Relaxed structures: P42/mnm FeGa3(001) on F-43m CdS(110)

2 cells of FeGa3(001) on 3 of CdS(110), with [100] along [001]; the film is strained by +0.8% and −5.0% in the plane and +2.7% along its normal. The learned potential PET-MAD placed the film on the substrate, for up to three pairs of terminations. DFT then relaxed up to 6 Å on each side of the interface, with the rest of the substrate held and the rest of the film rigid, and the same atoms of each slab alone.

The interface (33 Cd, 28 Fe, 84 Ga and 33 S atoms), relaxed in r2SCAN+rVV10:
178
Lattice="0 5.862 0 -12.4352 0 0 0 0 60.48" pbc="T T F"
S -10.355 1.59 7.599
S -6.21 1.59 7.599
S -2.065 1.59 7.599
Cd -12.429 0.443 8.248
Cd -8.283 0.443 8.248
Cd -4.138 0.443 8.248
Cd -10.358 2.965 9.697
Cd -6.213 2.965 9.697
Cd -2.067 2.965 9.697
S -12.43 4.418 9.866
S -8.285 4.418 9.866
S -4.14 4.418 9.866
S -10.359 1.511 11.837
S -6.214 1.511 11.837
S -2.069 1.511 11.837
Cd -12.432 0.048 11.931
Cd -8.287 0.048 11.931
Cd -4.142 0.048 11.931
Cd -10.363 2.931 13.941
Cd -6.218 2.931 13.941
Cd -2.072 2.931 13.941
S -8.29 4.396 13.941
S -4.145 4.396 13.941
S 0 4.396 13.941
Cd -8.29 0 16.014
Cd -4.145 0 16.014
Cd 0 0 16.014
S -10.363 1.466 16.014
S -6.218 1.466 16.014
S -2.072 1.466 16.014
Cd -10.363 2.931 18.086
Cd -6.218 2.931 18.086
Cd -2.072 2.931 18.086
S -8.29 4.396 18.086
S -4.145 4.396 18.086
S 0 4.396 18.086
Cd -8.29 0 20.159
Cd -4.145 0 20.159
Cd 0 0 20.159
S -10.363 1.466 20.159
S -6.218 1.466 20.159
S -2.072 1.466 20.159
Cd -10.363 2.931 22.231
Cd -6.218 2.931 22.231
Cd -2.072 2.931 22.231
S -8.29 4.396 22.231
S -4.145 4.396 22.231
S 0 4.396 22.231
S -10.303 1.423 24.236
S -2.127 1.352 24.247
Cd -12.377 0.036 24.29
S -6.281 1.479 24.289
Cd -4.267 5.836 24.337
Cd -8.295 5.737 24.426
Cd -2.145 3.103 25.972
S -0.009 4.272 26.202
Cd -10.307 2.86 26.312
Cd -6.339 3.1 26.275
S -4.151 4.435 26.501
S -8.401 4.474 26.632
S -6.249 1.177 27.944
S -10.813 1.188 28.157
Cd -4.085 0.014 28.691
Cd -12.389 4.918 28.689
Cd -8.486 0.318 29.139
S -1.767 0.618 29.607
Ga -11.8 2.499 29.842
Ga -6.064 2.391 29.863
Ga -4.21 3.741 30.462
Ga -10.074 3.978 30.521
Ga -1.628 3.426 31.097
Fe -2.872 5.413 31.303
Ga -11.085 0.435 31.428
Ga -7.712 3.498 31.378
Ga -4.956 0.649 31.454
Fe -0.792 1.321 31.479
Fe -7.267 1.206 31.637
Fe -8.832 5.537 31.687
Ga -2.791 1.478 32.909
Ga -0.806 5.349 32.969
Ga -9.113 1.515 33.125
Ga -12.146 2.488 33.244
Ga -3.924 4.297 33.214
Ga -6.968 5.36 33.208
Ga -5.94 2.45 33.316
Ga -10.114 4.35 33.374
Ga -4.84 0.435 34.834
Fe -3.913 2.48 34.81
Ga -1.822 3.41 34.812
Fe -12.148 4.305 34.826
Ga -11.185 0.48 34.854
Fe -10.168 2.506 34.889
Ga -8.024 3.375 34.92
Fe -5.887 4.28 34.902
Ga -12.125 2.478 36.431
Ga -5.908 2.478 36.431
Ga -10.159 4.303 36.434
Ga -3.941 4.303 36.434
Ga -9.013 1.367 36.6
Ga -2.795 1.367 36.6
Ga -7.055 5.415 36.59
Ga -0.838 5.415 36.59
Ga -11.141 0.464 38.171
Ga -4.923 0.464 38.171
Fe -7.046 1.357 38.175
Fe -0.828 1.357 38.175
Ga -8.031 3.389 38.172
Ga -1.813 3.389 38.172
Fe -9.019 5.422 38.176
Fe -2.801 5.422 38.176
Ga -9.014 1.37 39.753
Ga -2.796 1.37 39.753
Ga -7.051 5.409 39.751
Ga -0.833 5.409 39.751
Ga -12.125 2.479 39.917
Ga -5.907 2.479 39.917
Ga -10.157 4.301 39.917
Ga -3.939 4.301 39.917
Ga -11.136 0.459 41.491
Ga -4.919 0.459 41.491
Fe -10.15 2.489 41.497
Fe -3.933 2.489 41.497
Ga -8.033 3.39 41.493
Ga -1.816 3.39 41.493
Fe -12.131 4.292 41.491
Fe -5.913 4.292 41.491
Ga -12.125 2.478 43.069
Ga -5.908 2.478 43.069
Ga -10.159 4.303 43.072
Ga -3.941 4.303 43.072
Ga -9.013 1.367 43.238
Ga -2.795 1.367 43.238
Ga -7.055 5.415 43.227
Ga -0.838 5.415 43.227
Ga -11.141 0.464 44.809
Ga -4.923 0.464 44.809
Fe -7.046 1.357 44.813
Fe -0.828 1.357 44.813
Ga -8.031 3.389 44.81
Ga -1.813 3.389 44.81
Fe -9.019 5.422 44.814
Fe -2.801 5.422 44.814
Ga -9.014 1.37 46.391
Ga -2.796 1.37 46.391
Ga -7.051 5.409 46.388
Ga -0.833 5.409 46.388
Ga -12.125 2.479 46.555
Ga -5.907 2.479 46.555
Ga -10.157 4.301 46.554
Ga -3.939 4.301 46.554
Ga -11.139 0.459 48.142
Ga -4.921 0.459 48.142
Fe -10.161 2.505 48.138
Fe -3.943 2.505 48.138
Ga -8.029 3.381 48.119
Ga -1.812 3.381 48.119
Fe -12.12 4.277 48.134
Fe -5.903 4.277 48.134
Ga -12.143 2.465 49.749
Ga -5.926 2.465 49.749
Ga -10.124 4.317 49.742
Ga -3.906 4.317 49.742
Ga -9.061 1.462 49.906
Ga -2.843 1.462 49.906
Ga -7.021 5.326 49.886
Ga -0.803 5.326 49.886
Fe -7.141 1.261 51.425
Fe -0.923 1.261 51.425
Fe -8.928 5.519 51.431
Fe -2.71 5.519 51.431
Ga -11.155 0.437 51.584
Ga -4.937 0.437 51.584
Ga -8.019 3.396 51.727
Ga -1.801 3.396 51.727
Ga -12.034 2.538 52.861
Ga -5.816 2.538 52.861
Ga -10.23 4.219 52.865
Ga -4.013 4.219 52.865

The strained slab of P42/mnm FeGa3(001) alone (28 Fe and 84 Ga atoms), relaxed in r2SCAN+rVV10:
112
Lattice="0 5.862 0 -12.4352 0 0 0 0 35.84" pbc="T T F"
Ga -12.093 2.548 6.595
Ga -5.876 2.548 6.595
Ga -10.263 4.167 6.595
Ga -4.045 4.167 6.595
Ga -8.068 3.362 7.666
Ga -1.85 3.363 7.666
Ga -11.183 0.425 7.764
Ga -4.965 0.425 7.764
Fe -7.187 1.221 8.004
Fe -0.969 1.221 8.004
Fe -8.958 5.5 8.004
Fe -2.74 5.5 8.004
Ga -9.119 1.454 9.492
Ga -2.901 1.454 9.492
Ga -7.028 5.27 9.495
Ga -0.81 5.27 9.495
Ga -12.183 2.429 9.69
Ga -5.966 2.429 9.69
Ga -10.179 4.293 9.691
Ga -3.961 4.293 9.691
Ga -11.179 0.43 11.277
Ga -4.962 0.43 11.277
Fe -10.196 2.466 11.284
Fe -3.978 2.466 11.284
Ga -8.073 3.359 11.301
Ga -1.855 3.359 11.301
Fe -12.167 4.257 11.283
Fe -5.95 4.257 11.283
Ga -12.166 2.45 12.857
Ga -5.948 2.45 12.857
Ga -10.199 4.274 12.86
Ga -3.982 4.274 12.86
Ga -9.054 1.339 13.026
Ga -2.836 1.339 13.026
Ga -7.096 5.387 13.016
Ga -0.878 5.387 13.016
Ga -11.182 0.435 14.597
Ga -4.964 0.435 14.597
Fe -7.087 1.329 14.601
Fe -0.869 1.329 14.601
Ga -8.072 3.36 14.598
Ga -1.854 3.36 14.598
Fe -9.059 5.394 14.602
Fe -2.842 5.394 14.602
Ga -9.055 1.342 16.179
Ga -2.837 1.342 16.179
Ga -7.091 5.381 16.177
Ga -0.874 5.381 16.177
Ga -12.165 2.451 16.343
Ga -5.948 2.451 16.343
Ga -10.198 4.273 16.343
Ga -3.98 4.273 16.343
Ga -11.177 0.431 17.917
Ga -4.959 0.431 17.917
Fe -10.191 2.461 17.923
Fe -3.974 2.461 17.923
Ga -8.074 3.362 17.919
Ga -1.856 3.362 17.919
Fe -12.172 4.264 17.917
Fe -5.954 4.264 17.917
Ga -12.166 2.45 19.494
Ga -5.948 2.45 19.494
Ga -10.199 4.274 19.498
Ga -3.982 4.274 19.498
Ga -9.054 1.339 19.664
Ga -2.836 1.339 19.664
Ga -7.096 5.387 19.653
Ga -0.878 5.387 19.653
Ga -11.182 0.435 21.235
Ga -4.964 0.435 21.235
Fe -7.087 1.329 21.238
Fe -0.869 1.329 21.238
Ga -8.072 3.36 21.235
Ga -1.854 3.36 21.235
Fe -9.059 5.394 21.24
Fe -2.842 5.394 21.24
Ga -9.055 1.342 22.817
Ga -2.837 1.342 22.817
Ga -7.091 5.381 22.814
Ga -0.874 5.381 22.814
Ga -12.165 2.451 22.981
Ga -5.948 2.451 22.981
Ga -10.198 4.273 22.98
Ga -3.98 4.273 22.98
Ga -8.07 3.353 24.545
Ga -1.853 3.353 24.545
Ga -11.179 0.43 24.568
Ga -4.962 0.43 24.568
Fe -10.202 2.477 24.564
Fe -3.984 2.477 24.564
Fe -12.161 4.249 24.56
Fe -5.944 4.249 24.56
Ga -12.184 2.436 26.175
Ga -5.967 2.436 26.175
Ga -10.165 4.288 26.168
Ga -3.947 4.288 26.168
Ga -9.101 1.434 26.331
Ga -2.884 1.434 26.331
Ga -7.062 5.298 26.311
Ga -0.844 5.298 26.311
Fe -7.182 1.233 27.851
Fe -0.964 1.233 27.851
Fe -8.968 5.491 27.857
Fe -2.751 5.491 27.857
Ga -11.196 0.408 28.01
Ga -4.978 0.408 28.01
Ga -8.059 3.367 28.153
Ga -1.842 3.367 28.153
Ga -12.074 2.51 29.287
Ga -5.857 2.51 29.287
Ga -10.271 4.191 29.291
Ga -4.053 4.191 29.291

The interface (33 Cd, 28 Fe, 84 Ga and 33 S atoms), relaxed in r2SCAN+rVV10:
178
Lattice="0 5.862 0 -12.4352 0 0 0 0 60.48" pbc="T T F"
S -10.355 1.59 7.253
S -6.21 1.59 7.253
S -2.065 1.59 7.253
Cd -12.429 0.443 7.902
Cd -8.283 0.443 7.902
Cd -4.138 0.443 7.902
Cd -10.358 2.965 9.35
Cd -6.213 2.965 9.35
Cd -2.067 2.965 9.35
S -12.43 4.418 9.519
S -8.285 4.418 9.519
S -4.14 4.418 9.519
S -10.359 1.511 11.491
S -6.214 1.511 11.491
S -2.069 1.511 11.491
Cd -12.432 0.048 11.585
Cd -8.287 0.048 11.585
Cd -4.142 0.048 11.585
Cd -10.363 2.931 13.595
Cd -6.218 2.931 13.595
Cd -2.072 2.931 13.595
S -8.29 4.396 13.595
S -4.145 4.396 13.595
S 0 4.396 13.595
Cd -8.29 0 15.667
Cd -4.145 0 15.667
Cd 0 0 15.667
S -10.363 1.466 15.667
S -6.218 1.466 15.667
S -2.072 1.466 15.667
Cd -10.363 2.931 17.74
Cd -6.218 2.931 17.74
Cd -2.072 2.931 17.74
S -8.29 4.396 17.74
S -4.145 4.396 17.74
S 0 4.396 17.74
Cd -8.29 0 19.813
Cd -4.145 0 19.813
Cd 0 0 19.813
S -10.363 1.466 19.813
S -6.218 1.466 19.813
S -2.072 1.466 19.813
Cd -10.363 2.931 21.885
Cd -6.218 2.931 21.885
Cd -2.072 2.931 21.885
S -8.29 4.396 21.885
S -4.145 4.396 21.885
S 0 4.396 21.885
Cd -0.038 0.072 23.881
S -10.352 1.448 23.928
S -2.122 1.487 23.949
Cd -8.275 5.856 23.941
S -6.231 1.493 23.99
Cd -4.169 5.855 23.971
S -0.069 4.436 25.891
Cd -10.506 2.928 25.966
Cd -6.197 3.02 26.036
Cd -2.108 2.955 26.019
S -8.364 4.364 26.018
S -4.146 4.449 26.088
Cd -8.57 0.325 27.684
S -6.272 1.348 27.993
S -2.061 1.263 27.961
Cd -12.178 5.705 28.082
S -10.499 1.749 28.174
Cd -4.126 5.563 28.447
Ga -12.05 3.937 29.948
Ga -7.102 1.851 30.086
Ga -1.586 1.962 30.057
Ga -5.232 4.188 30.353
Ga -10.533 2.107 31.628
Ga -7.604 5.114 31.608
Ga -4.279 2.018 31.752
Ga -1.341 5.116 31.759
Fe -0.341 2.989 31.861
Fe -6.417 3.088 31.91
Fe -8.331 1.383 31.969
Fe -2.111 1.353 32.134
Ga -6.467 1.247 33.53
Ga -0.185 1.233 33.545
Ga -8.443 3.156 33.48
Ga -9.558 0.172 33.606
Ga -2.241 3.11 33.623
Ga -11.576 4.159 33.636
Ga -3.373 0.165 33.703
Ga -5.341 4.208 33.675
Ga -10.539 2.177 35.195
Ga -4.375 2.195 35.242
Fe -9.583 4.222 35.237
Ga -7.462 5.104 35.23
Ga -1.234 5.13 35.249
Fe -11.53 0.141 35.255
Fe -5.344 0.16 35.258
Fe -3.366 4.221 35.289
Ga -9.581 0.168 36.828
Ga -3.364 0.168 36.828
Ga -11.548 4.206 36.825
Ga -5.33 4.206 36.825
Ga -6.478 1.281 36.984
Ga -0.26 1.281 36.984
Ga -8.436 3.095 36.994
Ga -2.218 3.095 36.994
Fe -8.441 1.288 38.57
Fe -2.224 1.288 38.57
Ga -10.563 2.191 38.565
Ga -4.346 2.191 38.565
Fe -6.469 3.084 38.569
Fe -0.251 3.084 38.569
Ga -7.453 5.116 38.566
Ga -1.236 5.116 38.566
Ga -6.473 1.275 40.145
Ga -0.256 1.275 40.145
Ga -8.436 3.098 40.147
Ga -2.219 3.098 40.147
Ga -9.58 0.167 40.311
Ga -3.362 0.167 40.311
Ga -11.547 4.207 40.311
Ga -5.33 4.207 40.311
Fe -11.554 0.157 41.885
Fe -5.336 0.157 41.885
Ga -10.559 2.187 41.885
Ga -4.341 2.187 41.885
Fe -9.573 4.217 41.891
Fe -3.355 4.217 41.891
Ga -7.456 5.118 41.887
Ga -1.238 5.118 41.887
Ga -9.581 0.168 43.466
Ga -3.364 0.168 43.466
Ga -11.548 4.206 43.462
Ga -5.33 4.206 43.462
Ga -6.478 1.281 43.621
Ga -0.26 1.281 43.621
Ga -8.436 3.095 43.631
Ga -2.218 3.095 43.631
Fe -8.441 1.288 45.207
Fe -2.224 1.288 45.207
Ga -10.563 2.191 45.203
Ga -4.346 2.191 45.203
Fe -6.469 3.084 45.206
Fe -0.251 3.084 45.206
Ga -7.453 5.116 45.203
Ga -1.236 5.116 45.203
Ga -6.473 1.275 46.782
Ga -0.256 1.275 46.782
Ga -8.436 3.098 46.785
Ga -2.219 3.098 46.785
Ga -9.58 0.167 46.948
Ga -3.362 0.167 46.948
Ga -11.547 4.207 46.949
Ga -5.33 4.207 46.949
Fe -11.529 0.135 48.52
Fe -5.311 0.135 48.52
Ga -10.55 2.186 48.54
Ga -4.333 2.186 48.54
Fe -9.585 4.236 48.529
Fe -3.367 4.236 48.529
Ga -7.458 5.122 48.532
Ga -1.241 5.122 48.532
Ga -11.603 4.223 50.139
Ga -5.386 4.223 50.139
Ga -9.568 0.19 50.161
Ga -3.35 0.19 50.161
Ga -6.415 1.209 50.251
Ga -0.197 1.209 50.251
Ga -8.461 3.101 50.256
Ga -2.243 3.101 50.256
Fe -6.575 2.981 51.734
Fe -0.357 2.981 51.734
Fe -8.424 1.301 51.921
Fe -2.206 1.301 51.921
Ga -10.477 2.676 52.043
Ga -4.259 2.676 52.043
Ga -7.624 4.975 52.156
Ga -1.406 4.975 52.156
Ga -10.169 0.335 53.133
Ga -3.952 0.335 53.133
Ga -6.373 1.201 53.249
Ga -0.155 1.201 53.249

The strained slab of P42/mnm FeGa3(001) alone (28 Fe and 84 Ga atoms), relaxed in r2SCAN+rVV10:
112
Lattice="0 5.862 0 -12.4352 0 0 0 0 35.84" pbc="T T F"
Ga -6.568 1.154 6.557
Ga -0.35 1.154 6.557
Ga -11.801 4.713 6.708
Ga -5.583 4.713 6.708
Ga -10.541 2.12 7.791
Ga -4.324 2.12 7.791
Ga -7.961 4.971 7.784
Ga -1.744 4.971 7.784
Fe -6.501 3.026 7.982
Fe -0.283 3.026 7.982
Fe -8.371 1.348 8.084
Fe -2.154 1.348 8.084
Ga -6.495 1.196 9.595
Ga -0.277 1.196 9.595
Ga -8.504 3.117 9.567
Ga -2.286 3.117 9.567
Ga -9.608 0.186 9.73
Ga -3.39 0.186 9.73
Ga -11.585 4.191 9.726
Ga -5.368 4.191 9.726
Fe -11.581 0.155 11.312
Fe -5.363 0.155 11.312
Ga -10.589 2.185 11.301
Ga -4.371 2.185 11.301
Fe -9.609 4.216 11.324
Fe -3.392 4.216 11.324
Ga -7.483 5.087 11.313
Ga -1.265 5.087 11.313
Ga -9.605 0.165 12.893
Ga -3.387 0.165 12.893
Ga -11.571 4.202 12.89
Ga -5.354 4.202 12.89
Ga -6.502 1.278 13.048
Ga -0.284 1.278 13.048
Ga -8.459 3.092 13.059
Ga -2.242 3.092 13.059
Fe -8.465 1.284 14.635
Fe -2.247 1.284 14.635
Ga -10.587 2.188 14.63
Ga -4.369 2.188 14.63
Fe -6.492 3.081 14.634
Fe -0.274 3.081 14.634
Ga -7.477 5.113 14.631
Ga -1.259 5.113 14.631
Ga -6.497 1.271 16.209
Ga -0.279 1.271 16.209
Ga -8.46 3.095 16.212
Ga -2.242 3.095 16.212
Ga -9.603 0.164 16.375
Ga -3.386 0.164 16.375
Ga -11.571 4.203 16.376
Ga -5.353 4.203 16.376
Fe -11.577 0.154 17.95
Fe -5.36 0.154 17.95
Ga -10.582 2.183 17.95
Ga -4.365 2.183 17.95
Fe -9.597 4.214 17.956
Fe -3.379 4.214 17.956
Ga -7.479 5.114 17.952
Ga -1.262 5.114 17.952
Ga -9.605 0.165 19.53
Ga -3.387 0.165 19.53
Ga -11.571 4.202 19.527
Ga -5.354 4.202 19.527
Ga -6.502 1.278 19.686
Ga -0.284 1.278 19.686
Ga -8.459 3.092 19.696
Ga -2.242 3.092 19.696
Fe -8.465 1.284 21.272
Fe -2.247 1.284 21.272
Ga -10.587 2.188 21.268
Ga -4.369 2.188 21.268
Fe -6.492 3.081 21.271
Fe -0.274 3.081 21.271
Ga -7.477 5.113 21.268
Ga -1.259 5.113 21.268
Ga -6.497 1.271 22.847
Ga -0.279 1.271 22.847
Ga -8.46 3.095 22.849
Ga -2.242 3.095 22.849
Ga -9.603 0.164 23.013
Ga -3.386 0.164 23.013
Ga -11.571 4.203 23.013
Ga -5.353 4.203 23.013
Fe -11.552 0.131 24.585
Fe -5.335 0.131 24.585
Ga -10.574 2.182 24.605
Ga -4.356 2.182 24.605
Fe -9.608 4.233 24.594
Fe -3.39 4.233 24.594
Ga -7.482 5.118 24.597
Ga -1.264 5.118 24.597
Ga -9.592 0.187 26.226
Ga -3.374 0.187 26.226
Ga -11.627 4.22 26.203
Ga -5.409 4.22 26.203
Ga -6.438 1.206 26.316
Ga -0.221 1.206 26.316
Ga -8.484 3.098 26.321
Ga -2.267 3.098 26.321
Fe -6.598 2.978 27.799
Fe -0.381 2.978 27.799
Fe -8.448 1.298 27.986
Fe -2.23 1.298 27.986
Ga -10.5 2.673 28.108
Ga -4.282 2.673 28.108
Ga -7.647 4.972 28.221
Ga -1.429 4.972 28.221
Ga -10.193 0.332 29.198
Ga -3.975 0.332 29.198
Ga -6.396 1.197 29.314
Ga -0.179 1.197 29.314
